Relaxed point defects in LiNbSSe (R3m)

Each is one defect in a periodic cell, named by the atoms that it adds and removes. Nearby atoms may have rearranged, and its site needn't be the most stable one. Unless it was free, the lattice is the bulk crystal's, which may come from another functional.

One Nb vacancy (Li12Nb11S12Se12, charge +1), loosely relaxed in r2SCAN+rVV10:
47
Lattice="-6.8474 1.9767 -6.6404 -1.7118 -6.9183 -6.6404 -8.5592 0.9883 6.6404" pbc="T T T"
Li -8.572 -4.955 -12.838
Se -11.947 -2.99 -8.516
Se -8.552 -2.92 -8.486
Li -10.227 -4 -6.713
Li -6.862 -3.966 -6.693
Li -8.582 -1.031 -6.666
Li -13.691 -4.009 -6.638
Li -12.031 -1.021 -6.635
S -3.392 -1.964 -5.16
S -8.712 0.898 -5.163
S -11.935 -4.958 -5.104
S -5.099 -4.959 -5.083
S -8.535 -4.932 -5.119
S -1.712 -4.814 -5.109
S -13.745 -2.008 -5.055
S -10.32 -2.022 -5.117
S -6.84 -1.944 -5.083
S -5.017 0.918 -5.109
Nb -6.843 -3.952 -3.555
Nb -8.663 -1.006 -3.57
Nb -10.342 1.891 -3.57
Nb -13.647 -4.054 -3.525
Nb -10.238 -3.971 -3.543
Nb -3.385 -3.857 -3.542
Nb -12.008 -1.003 -3.547
Nb -5.028 -1.007 -3.542
Nb -15.47 -0.901 -3.527
Se -13.722 -1.997 -1.859
Se -6.843 -1.947 -1.875
Se -8.539 0.995 -1.936
Se -11.915 -4.963 -1.818
Se -8.523 -4.928 -1.817
Se -10.295 -1.991 -1.837
Se -3.408 -1.976 -1.784
Se -15.389 1.047 -1.819
Se -12.004 0.968 -1.835
Se -5.086 0.961 -1.844
Li -10.163 0.06 -0.079
Li -6.86 0.062 -0.075
Li -11.956 -2.989 0.009
Li -8.607 -2.945 0.002
Li -13.693 0.03 0.003
Li -3.47 0.001 -0.023
S -5.199 -1.013 1.52
S -8.549 -0.944 1.538
Nb -10.278 -0.003 3.106
Nb -6.847 0.032 3.097

One Nb vacancy (Li12Nb11S12Se12, charge -1, atomic moments summing to 1.6 μB), relaxed in r2SCAN+rVV10:
47
Lattice="-6.8474 1.9767 -6.6404 -1.7118 -6.9183 -6.6404 -8.5592 0.9883 6.6404" pbc="T T T"
Li -8.575 -4.955 -12.781
Se -11.96 -2.987 -8.508
Se -8.555 -2.923 -8.479
Li -10.213 -4 -6.728
Li -6.88 -3.976 -6.71
Li -8.592 -1.038 -6.665
Li -13.715 -4.027 -6.616
Li -12.018 -1.014 -6.639
S -8.712 0.9 -5.169
S -11.939 -4.95 -5.117
S -5.107 -4.955 -5.097
S -8.541 -4.934 -5.122
S -1.711 -4.825 -5.108
S -13.733 -2.003 -5.086
S -10.32 -2.02 -5.124
S -6.841 -1.95 -5.096
S -3.387 -1.958 -5.144
S -5.032 0.927 -5.102
Nb -6.84 -3.951 -3.562
Nb -12.017 -1.007 -3.553
Nb -8.643 -1.015 -3.574
Nb -10.339 1.914 -3.574
Nb -13.644 -4.014 -3.527
Nb -10.255 -3.968 -3.549
Nb -3.4 -3.875 -3.542
Nb -5.05 -1.01 -3.54
Nb -15.432 -0.921 -3.529
Se -6.849 -1.957 -1.867
Se -8.55 0.988 -1.932
Se -11.921 -4.955 -1.815
Se -8.528 -4.93 -1.83
Se -13.706 -1.989 -1.84
Se -10.291 -1.987 -1.843
Se -3.4 -1.972 -1.805
Se -15.382 1.035 -1.816
Se -12 0.969 -1.84
Se -5.084 0.958 -1.828
Li -10.158 0.058 -0.083
Li -6.853 0.074 -0.091
Li -11.934 -2.968 0.03
Li -8.628 -2.954 0.021
Li -13.666 0.04 0.031
Li -3.485 -0.009 -0.018
S -8.542 -0.953 1.524
S -5.197 -1.013 1.515
Nb -10.263 0.004 3.101
Nb -6.852 0.02 3.092

One Nb vacancy (Li12Nb11S12Se12, charge -5), relaxed in r2SCAN+rVV10:
47
Lattice="-6.8474 1.9767 -6.6404 -1.7118 -6.9183 -6.6404 -8.5592 0.9883 6.6404" pbc="T T T"
Li -8.585 -4.959 -12.933
Se -11.991 -2.975 -8.483
Se -8.549 -2.932 -8.431
Li -10.185 -4.005 -6.767
Li -6.905 -3.984 -6.712
Li -13.733 -4.035 -6.564
Li -12.014 -1.016 -6.639
Li -8.607 -1.02 -6.649
S -10.311 -2.004 -5.154
S -8.645 0.94 -5.172
S -11.952 -4.94 -5.135
S -8.557 -4.942 -5.124
S -5.12 -4.939 -5.121
S -1.702 -4.888 -5.126
S -13.722 -2.001 -5.114
S -6.833 -1.969 -5.121
S -3.396 -1.961 -5.115
S -5.085 0.97 -5.118
Nb -10.285 -3.951 -3.557
Nb -6.843 -3.953 -3.573
Nb -3.435 -3.927 -3.552
Nb -12.005 -1.006 -3.561
Nb -8.6 -1.038 -3.579
Nb -5.121 -1.008 -3.55
Nb -10.334 1.964 -3.577
Nb -13.645 -3.974 -3.536
Nb -15.398 -0.947 -3.538
Se -11.933 -4.944 -1.808
Se -8.541 -4.936 -1.835
Se -13.69 -1.984 -1.83
Se -10.279 -1.974 -1.837
Se -6.857 -1.989 -1.841
Se -3.413 -1.976 -1.849
Se -15.377 1.014 -1.815
Se -11.979 0.966 -1.837
Se -8.567 0.977 -1.843
Se -5.086 0.969 -1.78
Li -6.847 0.097 -0.126
Li -3.475 -0.038 -0.005
Li -10.157 0.064 -0.039
Li -11.891 -2.955 0.076
Li -8.642 -2.962 0.078
Li -13.638 0.076 0.078
S -8.537 -0.97 1.51
S -5.176 -1.015 1.49
Nb -10.251 0.012 3.096
Nb -6.849 -0.011 3.085

One Nb vacancy (Li12Nb11S12Se12, charge -2, atomic moments summing to 0.8 μB), relaxed in r2SCAN+rVV10:
47
Lattice="-6.8474 1.9767 -6.6404 -1.7118 -6.9183 -6.6404 -8.5592 0.9883 6.6404" pbc="T T T"
Li -8.569 -4.955 -12.779
Se -11.974 -2.981 -8.499
Se -8.557 -2.916 -8.467
Li -10.204 -3.997 -6.743
Li -6.893 -3.981 -6.721
Li -8.594 -1.038 -6.656
Li -13.719 -4.034 -6.595
Li -12.027 -1.018 -6.628
S -3.381 -1.959 -5.159
S -8.693 0.913 -5.16
S -11.943 -4.95 -5.125
S -8.547 -4.934 -5.126
S -5.117 -4.948 -5.109
S -1.712 -4.828 -5.113
S -13.742 -2.009 -5.087
S -10.323 -2.016 -5.125
S -6.841 -1.951 -5.1
S -5.031 0.922 -5.109
Nb -10.267 -3.97 -3.553
Nb -6.842 -3.949 -3.566
Nb -12.019 -1.007 -3.555
Nb -8.633 -1.012 -3.575
Nb -10.335 1.94 -3.577
Nb -13.641 -4.014 -3.526
Nb -3.432 -3.876 -3.546
Nb -5.047 -1.039 -3.541
Nb -15.437 -0.916 -3.529
Se -6.853 -1.963 -1.863
Se -8.538 0.993 -1.93
Se -11.922 -4.956 -1.815
Se -8.536 -4.931 -1.836
Se -13.712 -1.993 -1.839
Se -10.293 -1.988 -1.85
Se -3.393 -1.976 -1.798
Se -5.066 0.943 -1.803
Se -15.378 1.035 -1.816
Se -11.995 0.969 -1.846
Li -10.149 0.061 -0.076
Li -6.844 0.082 -0.105
Li -11.921 -2.968 0.033
Li -8.635 -2.95 0.042
Li -13.656 0.047 0.035
Li -3.482 -0.014 -0.008
S -8.539 -0.954 1.515
S -5.192 -1.015 1.511
Nb -10.264 0.002 3.098
Nb -6.85 0.016 3.087

One Se vacancy (Li12Nb12S12Se11, charge -2), relaxed in r2SCAN+rVV10:
47
Lattice="-6.8474 1.9767 -6.6404 -1.7118 -6.9183 -6.6404 -8.5592 0.9883 6.6404" pbc="T T T"
Nb -8.571 -4.937 -10.181
Se -12.115 -2.953 -8.487
Se -8.574 -2.954 -8.456
Li -13.648 -3.995 -6.638
Li -10.292 -3.958 -6.646
Li -6.885 -3.961 -6.611
Li -3.457 -3.968 -6.607
Li -11.975 -1.018 -6.621
Li -8.536 -0.962 -6.628
Li -5.129 -1.003 -6.617
S -8.573 -4.98 -5.164
S -11.945 -4.934 -5.097
S -5.201 -4.929 -5.098
S -1.71 -4.94 -5.109
S -13.703 -1.993 -5.106
S -10.272 -1.99 -5.122
S -6.847 -1.975 -5.135
S -3.428 -1.983 -5.096
S -8.551 1.006 -5.132
S -5.12 0.998 -5.108
Nb -10.134 -3.941 -3.552
Nb -7.061 -3.892 -3.551
Nb -8.554 -0.96 -3.557
Nb -10.308 1.931 -3.56
Nb -13.678 -3.96 -3.531
Nb -3.464 -3.961 -3.539
Nb -15.412 -0.98 -3.535
Nb -11.978 -1.001 -3.539
Nb -5.157 -1.004 -3.533
Se -11.872 -4.929 -1.829
Se -13.686 -1.98 -1.82
Se -10.216 -1.998 -1.805
Se -6.9 -1.988 -1.796
Se -3.419 -1.984 -1.827
Se -15.348 1.045 -1.834
Se -12.009 1.022 -1.819
Se -8.57 1 -1.828
Se -5.128 0.98 -1.816
Li -8.542 -2.923 -0.006
Li -10.271 0.002 0.028
Li -6.863 -0.018 0.001
Li -3.399 0.026 0.02
S -8.554 -0.992 1.532
S -5.132 -1.029 1.499
Nb -6.812 -0.003 3.023
Nb -10.26 -0.009 3.101
Li -8.553 0.971 6.618

One Se vacancy (Li12Nb12S12Se11, charge -1, atomic moments summing to 0.8 μB), relaxed in r2SCAN+rVV10:
47
Lattice="-6.8474 1.9767 -6.6404 -1.7118 -6.9183 -6.6404 -8.5592 0.9883 6.6404" pbc="T T T"
Nb -8.566 -4.938 -10.176
Se -12.089 -2.955 -8.48
Se -8.568 -2.954 -8.463
Li -13.653 -3.982 -6.632
Li -10.285 -3.959 -6.649
Li -6.876 -3.964 -6.623
Li -3.45 -3.962 -6.611
Li -11.98 -1.009 -6.622
Li -8.542 -0.969 -6.63
Li -5.133 -1.002 -6.612
Li -6.852 1.961 -6.648
S -8.567 -4.97 -5.16
S -11.949 -4.932 -5.097
S -5.179 -4.926 -5.103
S -1.71 -4.939 -5.101
S -13.704 -1.986 -5.097
S -10.278 -1.993 -5.117
S -6.849 -1.988 -5.116
S -3.423 -1.978 -5.089
S -8.562 1.001 -5.11
S -5.123 0.998 -5.101
Nb -10.158 -3.951 -3.559
Nb -6.996 -3.95 -3.558
Nb -8.571 -0.983 -3.555
Nb -10.312 1.971 -3.553
Nb -13.678 -3.956 -3.531
Nb -3.457 -3.956 -3.536
Nb -15.413 -0.978 -3.535
Nb -11.984 -0.995 -3.54
Nb -5.15 -1.002 -3.532
Se -11.876 -4.927 -1.828
Se -13.685 -1.974 -1.823
Se -10.228 -2.01 -1.822
Se -6.895 -2.011 -1.821
Se -3.415 -1.978 -1.826
Se -15.355 1.046 -1.825
Se -12.013 1.028 -1.827
Se -8.572 0.995 -1.838
Se -5.122 0.981 -1.824
Li -8.552 -2.937 -0.008
Li -10.28 0.002 0.015
Li -6.862 -0.02 -0.011
Li -3.403 0.023 0.012
S -8.563 -0.989 1.524
S -5.133 -1.012 1.505
Nb -6.83 0.007 3.037
Nb -10.259 0.005 3.103

One S vacancy (Li12Nb12S11Se12, charge -2), loosely relaxed in r2SCAN+rVV10:
47
Lattice="-6.8474 1.9767 -6.6404 -1.7118 -6.9183 -6.6404 -8.5592 0.9883 6.6404" pbc="T T T"
Nb -8.553 -4.938 -10.195
Se -8.536 -2.968 -8.47
Se -11.967 -2.935 -8.426
Li -10.292 -3.964 -6.672
Li -13.691 -3.955 -6.64
Li -6.847 -3.951 -6.604
Li -3.435 -3.947 -6.612
Li -11.958 -0.97 -6.588
Li -8.546 -0.973 -6.597
Li -5.134 -1.007 -6.615
Li -6.854 1.972 -6.613
S -11.946 -4.957 -5.15
S -5.167 -4.91 -5.14
S -1.717 -4.94 -5.122
S -13.686 -1.972 -5.134
S -10.243 -2.036 -5.119
S -6.831 -2.013 -5.148
S -3.422 -1.977 -5.108
S -8.584 0.974 -5.068
S -5.135 0.983 -5.124
Nb -13.681 -3.955 -3.565
Nb -10.26 -4.033 -3.553
Nb -15.403 -0.972 -3.569
Nb -11.992 -0.991 -3.566
Nb -3.437 -3.959 -3.545
Nb -6.831 -3.93 -3.522
Nb -8.521 -1.086 -3.539
Nb -5.148 -0.993 -3.546
Nb -10.343 2.055 -3.54
Se -13.678 -1.97 -1.854
Se -8.575 0.976 -1.865
Se -11.972 -4.94 -1.821
Se -8.54 -4.935 -1.838
Se -10.287 -2.004 -1.835
Se -6.81 -1.977 -1.78
Se -3.407 -1.971 -1.836
Se -15.4 0.987 -1.82
Se -12.007 0.979 -1.829
Se -5.121 1.003 -1.828
Li -8.563 -2.962 0.001
Li -10.294 -0.019 -0.027
Li -6.878 0.013 -0.004
Li -3.417 0.011 0.038
S -8.556 -0.952 1.493
S -5.177 -0.934 1.524
Nb -10.263 0.005 3.083
Nb -6.914 0.041 3.096

One S vacancy (Li12Nb12S11Se12, charge -1, atomic moments summing to 0.8 μB), relaxed in r2SCAN+rVV10:
47
Lattice="-6.8474 1.9767 -6.6404 -1.7118 -6.9183 -6.6404 -8.5592 0.9883 6.6404" pbc="T T T"
Li -8.555 -4.94 -13.266
Nb -8.559 -4.94 -10.198
Se -8.54 -2.968 -8.476
Se -11.967 -2.957 -8.448
Li -10.298 -3.956 -6.669
Li -13.688 -3.957 -6.634
Li -6.848 -3.953 -6.61
Li -3.441 -3.954 -6.614
Li -11.966 -0.974 -6.601
Li -8.554 -0.979 -6.611
Li -5.144 -1.007 -6.616
S -11.935 -4.952 -5.13
S -5.173 -4.932 -5.118
S -1.715 -4.937 -5.12
S -13.686 -1.971 -5.123
S -10.244 -2.033 -5.112
S -6.855 -2.011 -5.12
S -3.426 -1.978 -5.113
S -8.571 0.982 -5.095
S -5.131 0.984 -5.12
Nb -13.686 -3.956 -3.56
Nb -15.407 -0.977 -3.563
Nb -11.985 -0.988 -3.558
Nb -10.245 -4.015 -3.542
Nb -3.433 -3.957 -3.548
Nb -6.843 -3.945 -3.515
Nb -8.559 -1.029 -3.545
Nb -5.143 -0.99 -3.549
Nb -10.308 1.999 -3.545
Se -13.684 -1.971 -1.855
Se -11.972 -4.938 -1.83
Se -8.539 -4.935 -1.832
Se -10.278 -1.997 -1.838
Se -6.83 -1.968 -1.807
Se -3.414 -1.975 -1.84
Se -15.397 0.988 -1.83
Se -11.998 0.985 -1.834
Se -8.559 0.985 -1.847
Se -5.126 1.002 -1.836
Li -8.561 -2.957 0.005
Li -10.291 -0.014 -0.014
Li -6.869 -0.001 -0.012
Li -3.421 0.004 0.025
S -8.546 -0.943 1.511
S -5.172 -0.936 1.531
Nb -10.271 0.002 3.086
Nb -6.892 0.048 3.105

One S vacancy (Li12Nb12S11Se12, charge -3, atomic moments summing to 0.8 μB), loosely relaxed in r2SCAN+rVV10:
47
Lattice="-6.8474 1.9767 -6.6404 -1.7118 -6.9183 -6.6404 -8.5592 0.9883 6.6404" pbc="T T T"
Nb -8.554 -4.938 -10.198
Se -8.55 -2.969 -8.466
Se -11.983 -2.937 -8.429
Li -10.253 -3.962 -6.617
Li -6.843 -3.954 -6.619
Li -13.692 -3.945 -6.635
Li -3.433 -3.935 -6.606
Li -11.955 -0.971 -6.589
Li -8.55 -0.953 -6.606
Li -5.128 -1.01 -6.61
Li -6.848 1.974 -6.614
S -5.168 -4.92 -5.166
S -6.843 -2.017 -5.169
S -11.951 -4.937 -5.15
S -1.714 -4.941 -5.127
S -13.691 -1.975 -5.13
S -10.253 -2.005 -5.141
S -3.419 -1.972 -5.106
S -8.588 0.97 -5.073
S -5.136 0.985 -5.128
Nb -13.682 -3.96 -3.556
Nb -3.455 -3.973 -3.553
Nb -6.845 -3.949 -3.557
Nb -15.406 -0.969 -3.56
Nb -11.991 -0.989 -3.563
Nb -5.172 -1.003 -3.554
Nb -10.297 -3.945 -3.543
Nb -8.531 -1.089 -3.544
Nb -10.348 2.05 -3.545
Se -8.562 -4.943 -1.869
Se -3.414 -1.974 -1.86
Se -8.573 0.978 -1.859
Se -11.987 -4.943 -1.797
Se -13.691 -1.975 -1.839
Se -10.296 -1.981 -1.811
Se -6.823 -1.995 -1.783
Se -15.405 0.983 -1.8
Se -11.997 0.967 -1.813
Se -5.134 0.994 -1.823
Li -8.554 -2.966 0.005
Li -10.278 -0.006 -0.007
Li -6.849 0.02 0.019
Li -3.396 -0.008 0.027
S -8.541 -0.958 1.493
S -5.151 -0.958 1.499
Nb -10.238 0.023 3.082
Nb -6.85 -0.018 3.098

One interstitial Nb atom (Li12Nb13S12Se12, charge +1, atomic moments summing to 1.7 μB), loosely relaxed in r2SCAN+rVV10:
49
Lattice="-6.8474 1.9767 -6.6404 -1.7118 -6.9183 -6.6404 -8.5592 0.9883 6.6404" pbc="T T T"
Nb -8.475 -4.971 -10.175
Se -11.919 -3.025 -8.54
Se -8.499 -2.983 -8.483
Li -6.783 -3.614 -6.78
Li -13.641 -3.993 -6.65
Li -10.278 -3.947 -6.678
Li -11.916 -1.123 -6.668
Li -8.49 -1.011 -6.63
Li -6.904 -5.906 -5.854
S -5.001 -4.963 -5.198
S -8.613 -4.902 -5.152
S -11.924 -4.96 -5.131
S -1.627 -5.006 -5.125
S -13.622 -2.029 -5.128
S -10.196 -1.995 -5.12
S -6.769 -1.981 -5.106
S -3.356 -2.011 -5.141
S -5.054 0.952 -5.1
S -8.399 0.907 -5.045
Nb -13.632 -3.984 -3.562
Nb -10.222 -3.961 -3.559
Nb -6.797 -3.997 -3.602
Nb -3.341 -4.013 -3.588
Nb -15.329 -1.037 -3.567
Nb -11.917 -1.045 -3.557
Nb -5.057 -1.028 -3.563
Nb -10.162 1.905 -3.591
Nb -8.496 -1.043 -3.529
Se -11.877 -4.992 -1.888
Se -8.481 -4.993 -1.887
Se -6.743 -2.065 -1.859
Se -3.319 -2.046 -1.893
Se -15.321 0.953 -1.873
Se -11.914 0.972 -1.895
Se -13.603 -2.009 -1.844
Se -10.197 -2.008 -1.816
Se -5.051 0.945 -1.782
Se -8.497 0.967 -1.832
Li -7.1 -0.249 -0.172
Li -8.493 -3.057 -0.023
Li -11.834 -2.967 -0.029
Nb -3.126 -0.157 -0.033
Li -13.602 0.004 -0.01
Li -10.239 -0.012 -0.014
Li -15.304 2.906 0.005
S -5.052 -1.107 1.432
S -8.507 -1.061 1.487
Nb -10.182 -0.055 3.032
Nb -6.807 -0.032 3.028

One interstitial Nb atom (Li12Nb13S12Se12, charge +3, atomic moments summing to 1.7 μB), loosely relaxed in r2SCAN+rVV10:
49
Lattice="-6.8474 1.9767 -6.6404 -1.7118 -6.9183 -6.6404 -8.5592 0.9883 6.6404" pbc="T T T"
Nb -8.53 -4.973 -10.241
Se -11.949 -3.058 -8.554
Se -8.498 -2.98 -8.548
Nb -11.743 -1.138 -6.787
Li -13.695 -4.12 -6.722
Li -10.21 -4.027 -6.703
Li -6.771 -3.927 -6.695
Li -8.398 -1.016 -6.704
S -11.938 -4.956 -5.17
S -1.722 -4.983 -5.155
S -8.498 -4.926 -5.163
S -5.094 -4.945 -5.151
S -13.628 -2.078 -5.23
S -8.497 0.946 -5.177
S -10.163 -2.027 -5.131
S -6.782 -1.997 -5.129
S -3.401 -1.983 -5.14
S -5.106 0.944 -5.147
Nb -15.4 -1.005 -3.654
Nb -13.655 -3.994 -3.615
Nb -10.227 -3.996 -3.602
Nb -6.81 -3.973 -3.598
Nb -3.393 -3.969 -3.599
Nb -11.94 -1.027 -3.647
Nb -8.503 -0.999 -3.6
Nb -5.101 -1.004 -3.58
Nb -10.211 1.927 -3.646
Se -13.661 -1.983 -1.96
Se -11.954 0.952 -1.971
Se -8.5 -5.011 -1.913
Se -11.923 -4.934 -1.891
Se -10.246 -1.983 -1.925
Se -3.326 -1.962 -1.888
Se -15.336 0.96 -1.946
Se -8.539 0.967 -1.901
Se -5.069 0.989 -1.893
Se -6.807 -2.006 -1.816
Li -8.898 -3.189 -0.217
Li -6.797 0.362 -0.211
Li -10.331 -0.004 -0.094
Li -3.288 0.071 -0.081
Li -15.367 2.897 -0.06
Li -12.003 -2.946 -0.049
Li -13.666 -0.041 -0.045
Li -6.956 -1.94 0.735
S -5.024 -1.009 1.4
S -8.645 -0.931 1.446
Nb -10.244 0.014 3.038
Nb -6.825 -0.015 2.978

One interstitial Nb atom (Li12Nb13S12Se12, charge +5), loosely relaxed in r2SCAN+rVV10:
49
Lattice="-6.8474 1.9767 -6.6404 -1.7118 -6.9183 -6.6404 -8.5592 0.9883 6.6404" pbc="T T T"
Nb -8.656 -4.993 -10.313
Se -8.643 -3.058 -8.598
Se -11.995 -2.991 -8.518
Li -13.342 -4.151 -6.763
Li -6.983 -4.032 -6.659
Li -3.595 -3.862 -6.67
Li -8.735 -1.186 -6.669
Li -5.14 -1.187 -6.669
Li -10.292 -4.034 -6.626
Li -15.336 -2.919 -5.863
S -1.864 -4.972 -5.267
S -5.238 0.876 -5.267
S -8.674 0.922 -5.21
S -5.241 -4.97 -5.139
S -10.347 -2.069 -5.054
S -6.923 -2.059 -5.141
S -3.456 -1.995 -5.107
S -13.623 -1.939 -5.139
S -11.993 -5.001 -5.048
S -8.644 -4.987 -5.029
Nb -13.807 -3.977 -3.617
Nb -3.52 -3.991 -3.609
Nb -15.485 -1.074 -3.62
Nb -8.623 -1.056 -3.581
Nb -5.223 -1.05 -3.61
Nb -10.362 1.955 -3.576
Nb -10.33 -4.014 -3.458
Nb -6.901 -3.986 -3.544
Nb -12.028 -1.007 -3.522
Se -5.255 0.957 -1.956
Se -13.791 -2.036 -1.896
Se -6.875 -1.983 -1.881
Se -3.524 -2.038 -1.86
Se -8.607 0.957 -1.939
Se -12.199 -4.927 -1.814
Se -10.327 -1.987 -1.818
Se -15.496 0.786 -1.819
Se -12.022 0.948 -1.815
Se -8.579 -4.939 -1.714
Nb -0.26 -0.168 -0.309
Li -8.554 -2.549 -0.123
Li -5.139 -2.962 -0.021
Li -10.3 -0.014 0.01
Li -6.929 0.026 0.017
Li -3.692 -0.037 -0.022
S -8.617 -0.961 1.596
S -5.257 -1.003 1.586
Nb -10.348 -0.038 3.149
Nb -6.933 -0.007 3.184

One interstitial Nb atom (Li12Nb13S12Se12, charge -1), loosely relaxed in r2SCAN+rVV10:
49
Lattice="-6.8474 1.9767 -6.6404 -1.7118 -6.9183 -6.6404 -8.5592 0.9883 6.6404" pbc="T T T"
Nb -8.474 -4.968 -10.17
Se -11.914 -3.029 -8.534
Se -8.486 -2.979 -8.455
Li -13.637 -3.986 -6.656
Li -10.283 -3.935 -6.67
Li -6.766 -3.665 -6.733
Li -11.891 -1.1 -6.682
Li -8.513 -0.973 -6.602
Li -6.858 -5.922 -5.725
S -4.952 -4.974 -5.21
S -8.617 -4.913 -5.178
S -3.359 -2.014 -5.164
S -11.93 -4.957 -5.147
S -1.627 -5.012 -5.133
S -13.622 -2.025 -5.145
S -10.203 -1.989 -5.127
S -6.781 -1.987 -5.101
S -8.417 0.931 -5.077
S -5.066 0.96 -5.13
Nb -13.648 -3.974 -3.576
Nb -10.234 -3.965 -3.562
Nb -6.803 -4.016 -3.601
Nb -3.325 -4.012 -3.585
Nb -15.33 -1.031 -3.573
Nb -11.926 -1.04 -3.56
Nb -5.065 -1.015 -3.58
Nb -10.155 1.906 -3.614
Nb -8.509 -1.031 -3.526
Se -11.906 -5 -1.907
Se -8.498 -5 -1.877
Se -6.746 -2.065 -1.863
Se -3.328 -2.027 -1.902
Se -15.331 0.957 -1.871
Se -11.906 0.976 -1.881
Se -13.617 -2.012 -1.834
Se -10.212 -2.017 -1.808
Se -8.502 0.967 -1.817
Se -5.046 0.95 -1.771
Li -7.014 -0.245 -0.154
Li -8.492 -3.051 -0.021
Li -11.838 -3.023 -0.023
Nb -3.122 -0.149 -0.016
Li -13.617 0.004 -0.018
Li -10.219 -0.007 -0.023
Li -15.365 2.926 0.016
S -5.045 -1.144 1.384
S -8.496 -1.057 1.47
Nb -10.184 -0.059 3.014
Nb -6.794 -0.038 3.026

One interstitial Nb atom (Li12Nb13S12Se12, charge -3), loosely relaxed in r2SCAN+rVV10:
49
Lattice="-6.8474 1.9767 -6.6404 -1.7118 -6.9183 -6.6404 -8.5592 0.9883 6.6404" pbc="T T T"
Nb -8.507 -4.62 -10.172
Se -11.946 -2.959 -8.496
Se -8.417 -2.923 -8.277
Li -10.312 -4.022 -6.681
Li -3.419 -4.016 -6.652
Li -13.582 -3.916 -6.663
Li -6.865 1.943 -6.652
Li -6.821 -4.021 -6.593
Li -8.571 -0.997 -6.59
Li -5.047 -0.98 -6.319
S -8.623 -5.028 -5.193
S -10.342 -2.054 -5.194
S -6.971 -2.098 -5.21
S -11.971 -4.981 -5.119
S -5.082 -4.925 -5.068
S -13.633 -1.964 -5.121
S -8.477 0.959 -5.065
Nb -7.038 -4.092 -3.56
Nb -10.281 -4 -3.567
Nb -13.627 -3.927 -3.553
Nb -4.949 -2.206 -3.55
Nb -8.738 -1.15 -3.56
Nb -11.952 -0.995 -3.558
Nb -6.063 -0.275 -3.56
Nb -10.216 1.965 -3.551
Nb -3.084 -4.124 -3.536
Nb -15.383 -1.012 -3.549
Se -11.947 -4.969 -1.855
Se -8.497 0.948 -1.854
Se -8.606 -5.014 -1.789
Se -13.629 -1.956 -1.837
Se -10.32 -2.045 -1.789
Se -15.314 0.964 -1.834
Se -11.916 0.982 -1.829
Se -6.966 -2.086 -1.738
Se -3.227 -1.998 -1.661
Se -5.02 1.11 -1.671
Li -5.088 -2.932 -0.065
Li -6.756 -0.041 -0.065
Li -8.468 -2.953 0.014
Li -10.139 0.013 -0.021
Li -3.348 0.008 0.069
S -10.142 -3.922 1.338
S -11.729 -1.114 1.392
S -13.64 2.199 1.386
S -8.48 -1.005 1.517
S -5.073 -0.993 1.519
Nb -10.177 -0.021 3.091
Nb -6.806 -0.032 3.084

One interstitial Nb atom (Li12Nb13S12Se12, charge +2, atomic moments summing to 2.5 μB), loosely relaxed in r2SCAN+rVV10:
49
Lattice="-6.8474 1.9767 -6.6404 -1.7118 -6.9183 -6.6404 -8.5592 0.9883 6.6404" pbc="T T T"
Nb -8.525 -4.971 -10.246
Se -11.936 -3.038 -8.581
Se -8.503 -2.979 -8.553
Nb -11.731 -1.139 -6.754
Li -13.681 -4.095 -6.723
Li -10.221 -4.006 -6.692
Li -6.78 -3.931 -6.698
Li -8.432 -1.017 -6.699
S -5.096 -4.957 -5.17
S -1.703 -4.987 -5.173
S -11.94 -4.949 -5.168
S -8.509 -4.933 -5.154
S -13.656 -2.087 -5.246
S -3.4 -1.981 -5.157
S -8.5 0.944 -5.176
S -5.099 0.95 -5.157
S -10.14 -2.042 -5.113
S -6.79 -1.993 -5.139
Nb -13.654 -3.992 -3.607
Nb -10.236 -3.997 -3.584
Nb -6.808 -3.973 -3.606
Nb -3.383 -3.98 -3.63
Nb -15.396 -0.999 -3.647
Nb -11.929 -1.029 -3.643
Nb -8.502 -0.993 -3.587
Nb -5.105 -1.002 -3.592
Nb -10.21 1.924 -3.64
Se -11.949 0.947 -1.959
Se -8.494 -5.012 -1.914
Se -11.933 -4.946 -1.877
Se -13.654 -1.975 -1.95
Se -10.247 -1.978 -1.907
Se -3.341 -1.983 -1.924
Se -15.352 0.96 -1.933
Se -8.533 0.978 -1.894
Se -5.073 0.984 -1.892
Se -6.804 -2.005 -1.82
Li -8.873 -3.191 -0.221
Li -6.806 0.358 -0.197
Li -11.993 -2.953 -0.056
Li -10.322 0.009 -0.087
Li -3.3 0.04 -0.086
Li -15.367 2.896 -0.06
Li -13.665 -0.032 -0.049
Li -6.946 -1.941 0.741
S -5.03 -0.983 1.395
S -8.644 -0.933 1.442
Nb -10.246 0.013 3.035
Nb -6.831 -0.027 2.993

One interstitial Nb atom (Li12Nb13S12Se12, charge +4, atomic moments summing to 0.9 μB), loosely relaxed in r2SCAN+rVV10:
49
Lattice="-6.8474 1.9767 -6.6404 -1.7118 -6.9183 -6.6404 -8.5592 0.9883 6.6404" pbc="T T T"
Nb -8.527 -4.969 -10.225
Se -11.981 -3.089 -8.529
Se -8.473 -2.983 -8.533
Nb -11.71 -1.138 -6.843
Li -13.726 -4.137 -6.724
Li -10.2 -4.054 -6.719
Li -6.752 -3.927 -6.688
Li -8.353 -1.009 -6.702
S -13.622 -2.059 -5.252
S -11.943 -4.964 -5.183
S -8.486 -4.928 -5.17
S -10.149 -2.035 -5.186
S -8.489 0.955 -5.168
S -1.737 -4.974 -5.119
S -5.087 -4.938 -5.12
S -6.776 -1.999 -5.11
S -3.411 -1.994 -5.103
S -5.114 0.928 -5.125
Nb -15.394 -1.002 -3.653
Nb -11.926 -1.018 -3.678
Nb -13.652 -4 -3.629
Nb -10.223 -3.994 -3.627
Nb -6.819 -3.979 -3.589
Nb -8.527 -1.005 -3.606
Nb -10.217 1.907 -3.64
Nb -3.411 -3.963 -3.538
Nb -5.106 -1.014 -3.549
Se -13.643 -1.977 -1.992
Se -11.966 0.936 -1.988
Se -8.514 -5.012 -1.918
Se -11.914 -4.913 -1.904
Se -10.263 -1.987 -1.949
Se -3.298 -1.931 -1.851
Se -15.326 0.969 -1.949
Se -8.54 0.957 -1.906
Se -5.054 0.995 -1.887
Se -6.831 -2.014 -1.801
Li -8.931 -3.189 -0.215
Li -6.798 0.368 -0.22
Li -10.347 -0.017 -0.096
Li -3.267 0.111 -0.072
Li -15.365 2.906 -0.052
Li -12.009 -2.941 -0.035
Li -13.662 -0.051 -0.038
Li -6.973 -1.929 0.713
S -5.025 -1.004 1.357
S -8.654 -0.926 1.446
Nb -10.245 0.026 3.046
Nb -6.831 -0.017 2.967
